Relaxed structures: I4/mmm Pt2Si(112) on P42/mnm SnO2(100)

2 cells of Pt2Si(112) on 3 of SnO2(100), with [1-10] along [01-1]; the film is strained by +3.7% and −3.0% in the plane and +0.0% along its normal. The learned potential PET-MAD placed the film on the substrate, for up to three pairs of terminations. DFT then relaxed up to 6 Å on each side of the interface, with the rest of the substrate held and the rest of the film rigid, and the same atoms of each slab alone.

The strained slab of I4/mmm Pt2Si(112) alone (24 Pt and 12 Si atoms), relaxed in r2SCAN+rVV10:
36
Lattice="3.2048 4.7519 0 -6.4097 4.7519 0 0 0 24" pbc="T T F"
Si 1.654 3.373 6.923
Si -1.55 5.749 6.923
Pt -0.722 3.451 7.072
Pt 0.825 5.671 7.072
Pt -3.926 5.827 7.072
Pt -2.379 8.047 7.072
Si -1.551 2.185 8.937
Si -4.756 4.561 8.938
Pt 0.854 2.176 9.015
Pt -2.351 4.552 9.015
Pt 2.454 4.57 9.015
Pt -0.751 6.946 9.015
Pt -0.767 3.373 10.997
Si 1.653 3.373 10.978
Pt -3.971 5.749 10.997
Si -1.552 5.749 10.978
Pt 0.868 5.748 10.997
Pt -2.337 8.124 10.997
Si -1.55 2.182 13.006
Pt 0.866 2.185 12.998
Si -4.754 4.558 13.006
Pt -2.339 4.561 12.998
Pt 2.44 4.561 12.999
Pt -0.765 6.937 12.999
Pt -0.769 3.392 14.977
Pt 0.849 5.747 14.977
Pt -3.974 5.768 14.977
Pt -2.356 8.123 14.977
Si 1.645 3.38 15.078
Si -1.56 5.756 15.078
Pt 0.822 2.149 16.947
Pt -2.383 4.525 16.947
Pt 2.452 4.621 16.949
Pt -0.753 6.997 16.949
Si -1.567 2.199 17.048
Si -4.772 4.575 17.048
